Relaxed surfaces of TaO2 (I41/a)

Miller indices refer to the conventional cell with roughly a = 9.7 Å, c = 6.0 Å. A slab's termination, or an adsorbate's site, needn't be the most stable one. Unless it was free, the lattice is the bulk crystal's, which may come from another functional.

A (110) slab (32 O and 16 Ta atoms), relaxed in r2SCAN:
48
Lattice="5.9504 0 0 2.9752 6.8564 0 0 0 28.277" pbc="T T F"
O 4.474 0.027 7.571
O 4.464 6.844 7.559
Ta 2.972 0.135 8.728
O 5.99 1.962 8.78
O 2.975 2.132 8.783
O 2.974 4.734 8.776
O 5.994 4.908 8.773
Ta 2.986 6.73 8.755
Ta 4.628 3.435 9.098
Ta 7.319 3.434 9.257
O 4.467 0.036 10.188
O 4.473 6.828 10.207
O 4.431 3.433 10.954
O 7.442 3.443 11.098
Ta 4.297 0.037 12.217
O 5.978 1.376 12.297
O 2.858 1.556 12.345
O 6.027 5.316 12.334
O 2.921 5.5 12.301
Ta 4.568 6.839 12.345
Ta 5.784 3.347 12.55
Ta 3.114 3.53 12.555
O 7.439 3.467 13.943
O 4.477 3.376 14.093
O 4.477 0.052 14.184
O 4.464 6.817 14.334
Ta 5.784 0.081 15.727
Ta 6.089 6.754 15.722
O 2.858 1.872 15.932
Ta 1.593 3.446 15.932
O 3.051 4.969 15.943
O 5.978 2.052 15.98
O 5.896 4.785 15.976
Ta 4.297 3.391 16.06
O 4.467 6.841 17.179
O 7.406 6.852 17.323
O 4.467 3.393 18.089
O 7.448 3.457 18.07
Ta 4.344 6.851 19.02
Ta 7.603 6.85 19.179
O 2.975 1.297 19.494
O 5.99 1.466 19.497
Ta 2.972 3.293 19.549
Ta 5.961 3.554 19.522
O 3.019 5.377 19.504
O 5.949 5.551 19.501
O 4.474 3.402 20.706
O 7.439 3.441 20.718

A (103) slab (96 O and 48 Ta atoms), relaxed in r2SCAN:
144
Lattice="9.6964 0 0 -4.8482 14.8458 0 0 0 26.3044" pbc="T T F"
O 1.095 0.274 7.258
O 5.946 0.273 7.259
O 1.329 7.696 7.258
O 6.175 7.696 7.259
O -0.982 4.999 7.991
O 3.867 5 7.992
O -1.441 12.422 7.991
O 3.406 12.422 7.992
Ta 2.567 6.456 8.128
Ta 7.415 6.456 8.128
Ta -0.142 13.879 8.127
Ta 4.705 13.88 8.127
O 0.892 2.925 8.532
O 5.74 2.924 8.532
O -3.316 10.347 8.531
O 1.532 10.348 8.532
Ta 1.68 1.222 8.809
Ta 6.528 1.223 8.809
Ta 0.745 8.645 8.808
Ta 5.592 8.645 8.809
O 3.405 0.348 8.895
O 8.254 0.348 8.897
O -0.981 7.771 8.895
O 3.867 7.771 8.897
O 1.408 5.574 9.418
O 6.256 5.574 9.418
O -3.832 12.997 9.418
O 1.017 12.998 9.418
Ta -0.169 4.209 9.521
Ta 4.68 4.209 9.522
Ta -2.256 11.632 9.52
Ta 2.593 11.632 9.521
O 3.378 3.011 10.137
O 8.227 3.012 10.137
O -0.956 10.435 10.139
O 3.894 10.434 10.137
Ta -2.293 7.021 10.579
Ta 2.555 7.021 10.58
Ta -0.131 14.444 10.579
Ta 4.717 14.444 10.579
O 1.28 1.046 10.701
O 6.128 1.046 10.701
O 1.144 8.469 10.701
O 5.993 8.469 10.701
O -0.774 5.615 10.981
O 4.074 5.615 10.981
O -1.65 13.038 10.981
O 3.198 13.038 10.981
O 1.001 3.745 11.232
O 5.849 3.745 11.232
O -3.426 11.168 11.232
O 1.423 11.168 11.232
O 3.701 0.818 11.873
O 8.549 0.818 11.873
Ta 2.407 2.395 11.899
Ta 7.255 2.395 11.899
O -1.277 8.241 11.873
O 3.571 8.241 11.873
Ta 0.017 9.818 11.899
Ta 4.865 9.818 11.899
O 1.728 6.378 12.407
O 6.576 6.377 12.407
O -4.152 13.801 12.407
O 0.696 13.801 12.407
Ta 0.345 4.944 12.634
Ta 5.193 4.945 12.634
Ta -2.769 12.368 12.633
Ta 2.079 12.367 12.633
O -1.142 3.727 12.955
O 3.706 3.727 12.955
O -1.282 11.15 12.955
O 3.566 11.149 12.955
O 1.142 1.619 13.349
O 5.99 1.62 13.35
O 1.282 9.042 13.349
O 6.131 9.042 13.349
Ta 4.503 0.402 13.671
Ta 9.351 0.401 13.67
Ta -2.079 7.825 13.671
Ta 2.769 7.824 13.671
O -0.696 6.391 13.898
O 4.152 6.391 13.897
O -1.728 13.814 13.897
O 3.12 13.815 13.897
Ta 2.441 2.951 14.405
Ta 7.29 2.951 14.405
O 1.147 4.528 14.431
O 5.995 4.528 14.431
Ta -0.017 10.374 14.405
Ta 4.831 10.374 14.405
O -3.571 11.951 14.431
O 1.277 11.951 14.431
O 3.847 1.601 15.072
O 8.695 1.601 15.072
O -1.423 9.024 15.073
O 3.426 9.023 15.073
O 1.65 7.154 15.323
O 6.498 7.154 15.323
O -4.074 14.577 15.323
O 0.774 14.577 15.323
O -1.279 4.301 15.603
O 3.568 4.3 15.604
O -1.144 11.723 15.604
O 3.704 11.723 15.603
Ta 0.131 5.748 15.725
Ta 4.979 5.748 15.725
Ta -2.555 13.171 15.725
Ta 2.293 13.171 15.725
O 1.47 2.335 16.168
O 6.318 2.334 16.167
O 0.956 9.757 16.166
O 5.803 9.758 16.168
Ta 0.169 1.137 16.782
Ta 5.017 1.137 16.783
Ta -2.593 8.56 16.783
Ta 2.256 8.56 16.784
O -1.017 7.194 16.887
O 3.832 7.195 16.887
O -1.408 14.618 16.886
O 3.44 14.618 16.886
O 1.443 4.998 17.409
O 6.291 4.998 17.407
O -3.867 12.421 17.407
O 0.981 12.421 17.409
Ta 3.169 4.124 17.496
Ta 8.017 4.124 17.495
Ta -0.745 11.547 17.496
Ta 4.104 11.547 17.495
O 3.956 2.421 17.773
O 8.805 2.422 17.772
O -1.532 9.844 17.773
O 3.316 9.844 17.773
Ta 0.142 6.313 18.177
Ta 4.991 6.312 18.177
Ta -2.567 13.736 18.177
Ta 2.282 13.736 18.177
O 0.981 0.347 18.312
O 5.83 0.347 18.313
O 1.441 7.77 18.313
O 6.29 7.77 18.312
O -1.097 5.073 19.046
O 3.753 5.072 19.046
O -1.329 12.496 19.046
O 3.522 12.496 19.046

A (111) slab (80 O and 40 Ta atoms), relaxed in r2SCAN:
120
Lattice="11.3766 0 0 -3.1122 10.9427 0 0 0 26.0649" pbc="T T F"
O 8.769 0.137 6.998
O 3.012 0.193 7.059
Ta 5.024 9.47 7.922
Ta -0.68 9.529 7.996
O 4.806 3.076 8.241
O 3.681 5.787 8.237
O -2.413 8.523 8.194
O 3.247 8.545 8.248
O 10.489 3.029 8.267
O 0.843 5.544 8.336
O 6.573 5.599 8.293
Ta 9.388 1.24 8.413
O 9.379 5.745 8.364
Ta 3.653 1.324 8.454
O 0.624 8.19 8.606
O 6.325 8.189 8.6
O 11.015 0.243 8.666
O 5.332 0.298 8.654
Ta 2.226 6.879 8.689
Ta 7.951 6.918 8.705
O 7.929 2.446 8.777
O 2.187 2.456 8.823
Ta -0.624 4.604 9.144
Ta 5.081 4.674 9.078
Ta 3.498 10.294 9.741
Ta -2.204 10.352 9.882
O 9.446 1.418 10.521
O 3.762 1.471 10.532
O 3.612 4.308 10.492
O 2.068 6.932 10.536
O 6.216 4.032 10.607
O 7.819 7.007 10.55
Ta 5.911 8.36 10.606
Ta 0.288 8.456 10.601
Ta 7.786 2.632 10.727
O 0.414 4.027 10.659
O 9.119 4.397 10.737
O 4.885 6.63 10.667
Ta 2.169 2.829 10.82
O -0.766 6.684 10.774
O 6.627 1.104 10.918
O 7.292 9.712 10.866
O 1.628 9.754 10.87
O 0.982 1.097 10.968
O 4.374 9.365 11.299
O -1.314 9.3 11.358
Ta 3.379 5.738 11.897
Ta 9.276 5.941 11.927
Ta 4.783 0.646 12.01
Ta 10.478 0.624 12.035
Ta 6.36 3.926 12.654
Ta 0.793 4.005 12.699
O 7.957 2.784 12.843
O 6.143 8.111 12.834
O -0.58 2.423 12.943
O 2.246 2.683 12.946
O 7.487 5.64 12.891
O 0.533 8.202 12.892
O 5.091 2.459 12.989
O 3.383 7.559 12.982
O 1.769 5.735 13.083
O 2.906 10.61 13.119
O 0.061 10.834 13.076
O 5.732 10.871 13.121
O 4.619 5.092 13.173
O -0.991 5.182 13.231
O 9.042 7.653 13.174
O -2.805 10.51 13.222
Ta 4.36 9.288 13.366
Ta -1.208 9.367 13.411
Ta 9.163 1.727 14.03
Ta 3.482 1.705 14.054
Ta 7.253 7.352 14.138
Ta 1.773 7.555 14.168
O 6.466 3.993 14.707
O 0.778 3.928 14.766
O 1.638 1.247 15.147
O 7.283 1.253 15.097
O 3.524 3.539 15.195
O 9.237 3.581 15.199
Ta 2.983 10.464 15.245
O 5.918 6.609 15.291
O 7.41 8.897 15.328
Ta -2.634 10.661 15.338
O 0.267 6.663 15.397
O 4.738 9.266 15.406
O 4.502 0.879 15.533
O 10.195 0.933 15.544
Ta 4.864 4.837 15.464
Ta -0.758 4.933 15.459
O 8.71 6.286 15.515
O 3.084 6.361 15.529
O -1.064 9.261 15.458
O 1.54 8.985 15.573
Ta 7.356 2.941 16.183
Ta 1.654 2.999 16.324
Ta 5.776 8.689 16.921
Ta 0.071 8.619 16.987
O 2.965 10.837 17.242
O -2.777 10.847 17.288
O 2.933 2.053 17.411
O 8.626 2.107 17.399
Ta 2.926 6.414 17.376
Ta 8.578 6.375 17.36
O -1.173 5.104 17.465
O 4.528 5.103 17.459
Ta 4.612 1.026 17.611
Ta 10.253 1.111 17.652
O 7.15 7.548 17.701
O 4.309 7.749 17.729
O 1.905 4.748 17.817
O 1.471 7.506 17.828
O -1.421 7.694 17.772
O 0.347 10.218 17.824
O 6.04 10.264 17.797
O 7.565 4.77 17.871
Ta 0.128 3.823 18.142
Ta 5.832 3.764 18.069
O 5.252 2.157 19.006
O -0.504 2.213 19.066

A (100) slab (48 O and 24 Ta atoms), relaxed in r2SCAN with the first 32 atoms held:
72
Lattice="5.9504 0 0 0 9.6964 0 0 0 29.2072" pbc="T T F"
O 1.442 3.413 11.891
O 4.509 8.261 11.891
O 4.551 3.49 12.061
O 1.4 8.338 12.061
O 2.887 1.121 12.298
O 3.063 5.969 12.298
O 0.046 0.952 12.375
O 5.904 5.8 12.375
Ta 1.636 4.786 13.26
Ta 4.315 9.635 13.26
Ta 1.636 0.062 13.468
Ta 4.315 4.91 13.468
O 2.887 3.727 14.429
O 0.046 3.897 14.353
O 3.063 8.575 14.429
O 5.904 8.745 14.353
O 4.551 1.359 14.667
O 1.4 6.207 14.667
O 1.442 1.435 14.836
O 4.509 6.283 14.836
Ta 5.802 2.528 15.726
Ta 0.148 7.376 15.726
Ta 3.123 2.32 15.85
Ta 2.827 7.168 15.85
O 1.534 3.413 16.74
O 4.417 8.261 16.74
O 4.375 3.49 16.909
O 1.575 8.338 16.909
O 0.088 1.121 17.146
O 5.863 5.969 17.146
O 2.929 0.952 17.223
O 3.021 5.8 17.223
O 0.115 0.251 7.437
O 5.835 5.099 7.437
O 2.886 0.332 7.486
O 3.064 5.18 7.486
Ta 1.468 4.791 8.406
Ta 4.482 9.639 8.406
Ta 4.468 4.568 8.844
Ta 1.482 9.416 8.844
O 2.796 3.493 9.22
O 3.154 8.342 9.22
O 0.217 3.526 9.35
O 5.734 8.374 9.35
O 4.463 1.225 9.78
O 1.488 6.073 9.78
O 1.513 1.169 9.975
O 4.437 6.017 9.975
Ta 3.169 2.449 10.883
Ta 2.781 7.298 10.883
Ta 5.791 2.344 10.98
Ta 0.16 7.192 10.98
Ta 1.307 4.789 18.15
Ta 4.644 9.637 18.15
Ta 1.319 0.02 18.287
Ta 4.632 4.868 18.287
O 0.022 3.478 19.223
O 2.933 3.776 19.229
O 5.928 8.326 19.223
O 3.017 8.624 19.229
O 4.172 1.277 19.599
O 1.778 6.125 19.599
O 1.672 1.066 19.993
O 4.278 5.914 19.993
Ta 5.899 2.021 20.364
Ta 0.052 6.869 20.364
Ta 2.95 2.516 20.601
Ta 3 7.364 20.601
O 1.375 2.877 21.567
O 4.575 7.726 21.567
O 4.5 2.643 21.678
O 1.451 7.491 21.678

A (101) slab (48 O and 24 Ta atoms), relaxed in r2SCAN:
72
Lattice="7.4741 0 0 1.1843 7.3797 0 0 0 29.1976" pbc="T T F"
O 2.693 3.664 7.232
O 7.021 7.354 7.232
O 0.616 1.646 7.84
O 4.947 5.335 7.841
Ta 1.198 3.32 8.365
Ta 5.526 7.009 8.365
Ta 4.176 3.529 8.479
Ta 8.505 7.22 8.478
O 3.877 1.498 8.867
O 8.207 5.189 8.866
O 6.154 3.194 8.99
O 3.01 6.884 8.989
O 6.814 0.796 10.184
O 3.669 4.486 10.185
O 1.07 2.86 10.31
O 5.399 6.55 10.31
Ta 3.037 2.569 10.596
Ta 7.367 6.259 10.596
Ta 6.584 2.703 10.765
Ta 3.439 6.392 10.765
O 2.327 0.786 11.56
O 4.854 2.192 11.552
O 6.656 4.476 11.56
O 1.709 5.882 11.551
O 2.438 3.323 12.537
O 6.767 7.013 12.537
O 7.357 1.896 12.587
O 4.212 5.586 12.588
Ta 5.468 1.352 13.437
Ta 1.612 1.541 13.416
Ta 2.323 5.041 13.437
Ta 5.941 5.231 13.416
O 5.539 3.322 13.932
O 2.394 7.011 13.932
O 3.52 1.274 13.974
O 7.849 4.963 13.974
O 6.323 0.745 15.224
O 3.178 4.435 15.224
O 1.159 2.387 15.266
O 5.488 6.077 15.266
Ta 0.757 0.478 15.781
Ta 4.375 0.667 15.76
Ta 5.086 4.168 15.782
Ta 1.23 4.358 15.76
O 2.486 0.123 16.61
O 6.815 3.813 16.61
O 4.26 2.385 16.66
O 1.115 6.075 16.66
O 7.516 1.233 17.637
O 1.844 3.517 17.647
O 4.371 4.922 17.637
O 6.173 7.207 17.646
Ta 7.588 3.006 18.433
Ta 4.443 6.696 18.432
Ta 3.66 3.14 18.602
Ta 7.99 6.83 18.601
O 5.628 2.848 18.887
O 2.483 6.539 18.888
O 3.029 1.223 19.013
O 7.358 4.913 19.012
O 0.543 2.514 20.208
O 4.873 6.204 20.207
O 5.966 0.52 20.331
O 2.82 4.21 20.332
Ta 2.522 2.178 20.72
Ta 6.851 5.869 20.719
Ta 5.501 2.389 20.833
Ta 2.355 6.079 20.833
O 1.753 0.372 21.358
O 6.08 4.064 21.357
O 4.006 2.044 21.966
O 8.335 5.734 21.966

A (101) slab (64 O and 32 Ta atoms), relaxed in r2SCAN:
96
Lattice="7.4741 0 0 1.1843 7.3797 0 0 0 34.2691" pbc="T T F"
O 2.688 3.667 7.233
O 7.018 7.356 7.233
O 0.612 1.649 7.839
O 4.942 5.338 7.84
Ta 1.193 3.321 8.366
Ta 5.523 7.012 8.366
Ta 4.173 3.532 8.478
Ta 8.502 7.222 8.478
O 3.874 1.501 8.867
O 8.203 5.191 8.868
O 6.151 3.198 8.99
O 3.006 6.887 8.991
O 6.81 0.801 10.183
O 3.665 4.491 10.182
O 1.066 2.862 10.311
O 5.395 6.552 10.31
Ta 3.034 2.574 10.596
Ta 7.363 6.264 10.596
Ta 6.576 2.704 10.766
Ta 3.432 6.394 10.767
O 2.328 0.79 11.558
O 4.85 2.198 11.558
O 6.658 4.48 11.558
O 1.705 5.888 11.558
O 2.432 3.336 12.535
O 6.761 7.026 12.535
O 7.348 1.897 12.586
O 4.203 5.587 12.585
Ta 5.461 1.356 13.448
Ta 1.611 1.55 13.405
Ta 2.317 5.046 13.447
Ta 5.941 5.24 13.405
O 5.539 3.326 13.935
O 2.394 7.016 13.936
O 3.515 1.295 13.984
O 7.845 4.985 13.984
O 6.303 0.744 15.24
O 1.126 2.419 15.248
O 3.158 4.434 15.24
O 5.455 6.109 15.247
Ta 0.758 0.515 15.763
Ta 4.36 0.671 15.781
Ta 5.088 4.205 15.763
Ta 1.216 4.36 15.781
O 2.456 0.171 16.646
O 6.785 3.86 16.646
O 4.298 2.413 16.655
O 1.153 6.103 16.655
O 7.506 1.277 17.614
O 1.873 3.519 17.623
O 4.361 4.967 17.614
O 6.202 7.209 17.624
Ta 7.442 3.019 18.488
Ta 3.57 3.175 18.506
Ta 4.298 6.709 18.488
Ta 7.9 6.864 18.506
O 3.203 1.271 19.022
O 5.5 2.946 19.029
O 7.533 4.961 19.022
O 2.355 6.636 19.029
O 6.264 0.364 20.333
O 0.814 2.395 20.286
O 3.119 4.054 20.334
O 5.143 6.084 20.285
Ta 6.342 2.334 20.822
Ta 3.197 6.024 20.821
Ta 2.717 2.14 20.864
Ta 7.047 5.829 20.864
O 1.897 0.354 21.734
O 4.455 1.793 21.684
O 6.226 4.044 21.734
O 1.31 5.483 21.684
O 6.954 1.491 22.712
O 2 2.9 22.711
O 3.809 5.182 22.712
O 6.33 6.59 22.711
Ta 5.227 0.986 23.503
Ta 2.082 4.676 23.503
Ta 1.295 1.116 23.673
Ta 5.625 4.806 23.673
O 3.263 0.828 23.959
O 7.592 4.518 23.959
O 4.994 2.889 24.087
O 1.849 6.579 24.087
O 5.652 0.492 25.279
O 2.507 4.182 25.279
O 0.456 2.189 25.401
O 4.785 5.879 25.402
Ta 0.156 0.158 25.791
Ta 4.486 3.847 25.791
Ta 3.136 0.368 25.903
Ta 7.466 4.058 25.903
O 3.716 2.042 26.429
O 8.046 5.731 26.43
O 1.641 0.024 27.036
O 5.971 3.713 27.036

A (111) slab (80 O and 40 Ta atoms), relaxed in r2SCAN with the first 48 atoms held:
120
Lattice="11.3766 0 0 -3.1122 10.9427 0 0 0 27.4822" pbc="T T F"
O 9.368 5.78 11.944
O 10.876 0.345 12.013
O 3.846 5.737 12.026
O 8.199 0.042 12.111
Ta 3.752 1.609 12.071
Ta 2.091 6.866 12.11
O 2.418 0.111 12.243
O 5.31 0.335 12.159
O -0.819 3.195 12.151
O 4.821 3.231 12.22
O 6.555 5.361 12.185
O 6.067 8.257 12.246
O 8.958 8.481 12.162
Ta 9.286 1.726 12.295
O 0.819 5.397 12.255
Ta 7.624 6.983 12.334
O 3.178 8.55 12.295
O 7.531 2.855 12.379
O 0.501 8.247 12.392
O 2.009 2.812 12.462
Ta -2.345 10.326 13.138
Ta 3.52 10.267 13.291
Ta -0.944 4.972 13.361
Ta 4.921 4.913 13.515
O 3.679 1.484 14.191
O 9.534 1.441 14.273
O 2.075 6.992 14.26
Ta 6.328 8.256 14.318
O 0.867 1.065 14.432
Ta 7.779 2.57 14.357
O 3.27 4.185 14.409
O -0.602 6.688 14.358
O 7.886 6.982 14.406
O 1.757 9.841 14.398
O 6.507 1.101 14.502
O 0.379 3.961 14.493
O 8.866 4.254 14.542
O 4.994 6.758 14.49
Ta 0.485 8.373 14.542
O 7.397 9.878 14.467
Ta 1.936 2.687 14.581
O 6.189 3.951 14.639
O -1.27 9.502 14.626
O 4.585 9.458 14.709
Ta 3.343 6.03 15.385
Ta 9.208 5.971 15.538
Ta 4.744 0.676 15.608
Ta 10.61 0.617 15.762
O 1.126 3.69 7.448
O 9.43 2.904 7.726
O -1.531 5.726 8.006
Ta -0.518 4.061 8.209
O 0.639 1.074 8.321
Ta 1.923 2.488 8.94
Ta 8.148 2.487 9.164
O 6.306 1.898 9.524
O 5.325 4.619 9.663
Ta 11.178 0.43 9.85
O 2.565 4.294 9.791
O 4.766 7.463 9.845
O 6.547 9.981 9.786
O 3.504 1.676 9.918
O 8.161 4.285 9.883
Ta 9.405 6.166 9.851
O -0.49 4.731 10.039
O -0.835 7.594 10.046
O 0.809 9.849 9.962
O 3.685 10.16 9.999
Ta 3.884 5.756 10.088
O -2.011 10.119 10.063
Ta 5.065 0.335 10.157
O 9.38 1.565 10.171
O 2.213 6.854 10.268
O 7.782 6.963 10.261
Ta 5.118 9.193 10.658
Ta 6.475 3.622 10.886
Ta 0.861 3.534 10.978
Ta -0.705 9.204 11.177
O 6.179 8.229 16.329
O 7.832 2.719 16.545
Ta 0.579 4.043 16.483
O 0.764 8.066 16.528
O 2.232 2.689 16.6
O 3.456 7.657 16.551
Ta -0.927 9.292 16.608
O 3.208 0.198 16.662
O 4.96 2.284 16.729
O 1.779 5.556 16.738
O 7.456 5.574 16.743
O 5.768 10.784 16.72
Ta 6.288 3.899 16.798
O -1.008 5.24 16.824
O -2.187 7.779 16.847
O -2.548 10.487 16.764
O 2.93 10.606 16.79
O -0.649 2.56 16.919
O 4.658 5.159 16.86
Ta 4.479 9.263 16.941
Ta 7.275 7.427 17.57
Ta 9.166 1.529 17.751
Ta 1.968 7.602 17.988
Ta 3.164 1.944 18.158
O 6.212 4.097 18.633
Ta -2.951 10.889 18.639
O 7.36 1.133 18.746
O -1.083 9.704 18.73
O 1.528 1.341 18.904
O 3.082 6.369 18.944
Ta 3.09 10.631 18.868
O 4.273 0.546 18.975
O 3.628 3.535 18.997
Ta 4.679 5.353 18.972
O 7.629 9.049 19.023
O 4.768 9.513 19.103
O 10.123 0.99 19.367
O 0.722 7.639 19.534
Ta 5.91 8.074 19.604
Ta 0.589 9.478 19.699
O 5.354 6.365 20.422
O 2.272 9.924 20.514

A (201) slab (96 O and 48 Ta atoms), relaxed in r2SCAN with the first 67 atoms held:
144
Lattice="9.6964 0 0 0 15.3509 0 0 0 27.5482" pbc="T T F"
Ta 4.786 0.447 11.236
O 8.575 2.292 11.242
Ta 0.062 0.578 11.398
O 3.727 2.156 11.353
Ta 4.786 7.892 11.424
O 1.121 6.315 11.469
O 5.969 6.178 11.58
Ta 0.062 8.024 11.585
O 5.8 13.935 11.613
O 0.952 14.006 11.554
O 8.261 12.547 12.119
O 8.261 4.801 12.177
Ta 2.528 10.833 12.209
O 3.49 12.687 12.224
Ta 2.32 3.236 12.305
O 3.49 4.875 12.335
O 6.207 8.964 12.365
Ta 7.376 10.603 12.396
O 6.207 1.152 12.476
Ta 7.168 3.006 12.492
O 1.435 9.038 12.523
O 1.435 1.292 12.581
Ta 9.635 5.815 13.116
O 3.727 7.661 13.121
O 8.745 15.184 13.146
O 3.897 15.255 13.088
O 8.575 7.525 13.232
Ta 4.91 5.947 13.277
O 5.969 11.683 13.348
Ta 9.635 13.261 13.303
O 5.8 4.024 13.434
O 0.952 3.953 13.492
O 1.121 11.547 13.459
Ta 4.91 13.393 13.464
O 3.413 2.565 13.999
Ta 7.376 0.851 14.088
O 8.338 2.705 14.103
O 3.413 10.169 14.057
Ta 7.168 8.605 14.184
O 8.338 10.244 14.214
O 1.359 14.333 14.245
Ta 2.528 0.621 14.275
O 1.359 6.521 14.356
Ta 2.32 8.375 14.371
O 6.283 14.407 14.402
O 6.283 6.661 14.46
O 3.897 5.202 15.025
O 8.745 5.273 14.967
Ta 4.786 11.184 14.995
O 8.575 13.03 15
O 3.727 12.893 15.111
O 1.121 1.702 15.227
Ta 4.786 3.279 15.182
Ta 0.062 11.316 15.156
O 5.969 1.565 15.338
Ta 0.062 3.411 15.343
O 0.952 9.393 15.313
O 5.8 9.322 15.371
O 8.261 0.188 15.936
O 8.261 7.934 15.878
Ta 2.528 6.22 15.967
O 3.49 8.074 15.983
O 3.49 0.262 16.094
O 6.207 4.351 16.124
Ta 2.32 13.974 16.063
Ta 7.376 5.99 16.154
O 6.207 11.89 16.235
O 8.861 14.645 7.287
O 3.891 14.474 7.606
O 0.587 11.253 7.831
O 5.47 11.124 7.887
O 3.676 1.973 8.142
O 8.729 1.937 8.224
Ta 5.037 12.97 8.153
Ta 9.565 13.203 8.211
O 8.266 9.172 8.278
O 6.641 13.952 8.493
O 6.717 6.223 8.693
Ta 2.995 0.312 8.798
Ta 7.965 0.275 8.825
O 1.438 13.864 8.865
Ta 7.161 7.992 9.144
O 3.437 12.23 9.089
Ta 9.673 10.276 9.294
O 8.468 11.973 9.419
O 6.205 1.028 9.511
Ta 4.785 2.479 9.639
O 3.938 4.408 9.626
O 8.783 4.406 9.556
O 1.448 1.083 9.691
Ta 0.069 2.577 9.713
O 5.621 8.911 9.651
O 0.763 8.624 9.764
Ta 4.818 10.879 9.777
O 3.547 7.26 10.045
Ta 7.34 5.208 10.314
Ta 7.155 13.226 10.371
O 3.441 14.603 10.403
O 8.188 7.177 10.511
O 6.299 3.609 10.56
O 1.525 3.773 10.576
Ta 2.873 5.565 10.57
O 1.243 11.152 10.591
Ta 2.32 12.909 10.623
O 6.337 11.313 10.799
O 8.056 14.967 10.76
O 8.605 9.782 11.117
O 3.853 9.763 11.239
O 1.402 4.57 16.236
Ta 7.208 14.003 16.248
O 1.372 12.001 16.391
O 3.938 10.587 16.777
Ta 0.192 1.305 16.941
O 3.588 2.925 16.917
O 8.596 10.506 16.894
Ta 4.955 1.355 16.985
Ta 9.645 8.79 17.037
O 0.908 14.795 16.998
O 1.022 7.059 17.095
O 5.839 14.88 17.084
O 8.536 2.771 17.186
O 5.887 7.021 17.288
Ta 4.752 8.726 17.375
Ta 7.13 11.278 17.696
Ta 1.935 3.513 17.811
Ta 7.167 3.968 17.844
O 3.319 5.428 17.857
O 8.492 5.582 17.859
O 1.162 9.935 17.95
O 3.068 13.041 17.874
O 7.723 13.074 17.933
Ta 2.644 11.236 17.972
O 6.002 2.27 18.22
O 1.349 1.817 18.424
O 6.052 10.006 18.466
O 8.943 8.045 18.669
Ta 4.77 6.241 18.759
Ta 0.39 6.466 18.821
O 1.011 4.653 19.1
O 6.135 4.944 19.179
O 1.796 7.507 19.52
Ta 3.367 8.649 19.647
O 3.044 10.586 19.753
O 4.31 7.068 20.388

A (141) slab (80 O and 40 Ta atoms), relaxed in r2SCAN with the first 50 atoms held:
120
Lattice="11.255 0 0 0.542 11.3637 0 0 0 27.1706" pbc="T T F"
Ta 7.267 10.557 11.405
Ta 1.351 10.38 11.455
O 10.243 5.048 11.622
O 10.654 10.816 11.687
O 10.253 7.943 11.824
O 10.055 2.135 11.947
O 5.919 9.03 12.008
O 5.721 3.222 12.13
O 5.32 0.349 12.267
O 5.73 6.116 12.332
Ta 8.707 0.607 12.549
Ta 3.367 0.785 12.499
O 1.216 0.762 12.596
O 1.56 6.488 12.63
Ta 3.675 6.287 12.658
Ta 9.213 6.433 12.658
O 1.225 3.792 12.982
O 7.934 4.749 13.067
O 1.503 9.307 13.074
O 8.212 10.264 13.159
O 7.68 1.93 13.546
O 7.878 7.567 13.512
Ta 11.48 7.622 13.483
Ta 5.763 7.768 13.484
Ta 5.528 1.907 13.642
Ta 0.189 2.084 13.592
O 3.707 7.939 13.81
O 3.576 2.343 13.874
O 3.717 10.833 14.011
O 3.519 5.025 14.134
O 10.096 0.557 14.195
O 10.44 6.113 14.317
O 10.039 3.24 14.455
O 10.449 9.007 14.519
Ta 2.171 3.498 14.736
Ta 8.086 3.675 14.686
O 5.935 3.653 14.783
Ta 8.393 9.178 14.845
Ta 2.676 9.324 14.845
O 6.279 9.379 14.817
O 5.944 6.682 15.169
O 5.68 0.834 15.261
O 1.134 1.791 15.346
O 1.398 7.639 15.254
O 1.143 4.82 15.733
O 1.341 10.458 15.699
Ta 4.944 10.513 15.671
Ta 10.482 10.659 15.671
Ta 10.247 4.798 15.829
Ta 4.908 4.975 15.779
O 6.907 0.874 7.726
O 0.77 1.901 7.718
O 3.572 6.631 7.774
O 7.202 6.742 7.837
O 3.498 0.974 8.003
O 9.6 2.911 8.406
Ta 5.279 6.595 8.521
Ta 5.248 0.713 8.588
O 3.565 9.355 8.631
Ta 10.517 1.04 8.709
O 10.426 10.577 8.847
O 3.249 3.49 8.87
Ta 2.1 1.988 9.016
O 9.876 7.729 8.995
Ta 7.967 2.011 9.131
Ta 2.636 7.675 9.218
Ta 8.076 7.515 9.346
O 6.104 8.072 9.541
O 5.678 2.218 9.568
O 5.478 5.083 9.617
O 5.863 10.655 9.772
O 0.863 0.518 9.892
O 1.343 6.12 9.87
O 1.193 8.89 10.037
O 0.938 3.274 10.171
Ta 10.457 9.298 10.231
O 8.037 3.663 10.32
Ta 4.496 9.011 10.316
O 8.289 9.288 10.262
Ta 10.093 3.26 10.403
Ta 4.371 3.561 10.521
O 7.741 0.855 10.725
O 3.244 1.806 10.825
O 8.02 6.362 10.833
O 3.41 7.336 11.059
Ta 0.997 4.958 11.238
O 3.456 10.406 11.324
O 3.122 4.662 11.414
Ta 6.722 4.727 11.356
O 8.474 10.918 15.919
O 8.228 5.276 16.022
O 7.708 2.259 16.148
O 3.556 3.622 16.44
O 8.282 8.009 16.386
O 3.939 8.995 16.511
O 3.345 0.417 16.811
O 3.45 6.201 16.793
Ta 1.447 6.745 16.921
Ta 1.281 0.665 17.043
O 10.483 0.965 16.969
O 10.756 6.428 16.998
Ta 6.657 0.739 17.147
Ta 7.332 6.547 17.218
Ta 9.247 2.341 17.315
O 5.996 5.002 17.268
O 10.347 9.547 17.327
O 6.217 10.537 17.325
Ta 3.383 2.165 17.65
O 10.269 3.859 17.658
O 5.303 1.838 17.9
Ta 4.009 7.717 17.916
Ta 10.16 7.884 18.125
O 5.862 7.417 18.151
O 1.712 10.514 18.295
O 8.03 1.266 18.427
O 1.786 1.915 18.602
O 8.593 6.684 18.588
Ta 1.528 8.746 18.917
O 3.364 8.517 19.496
O 11.01 8.404 19.723
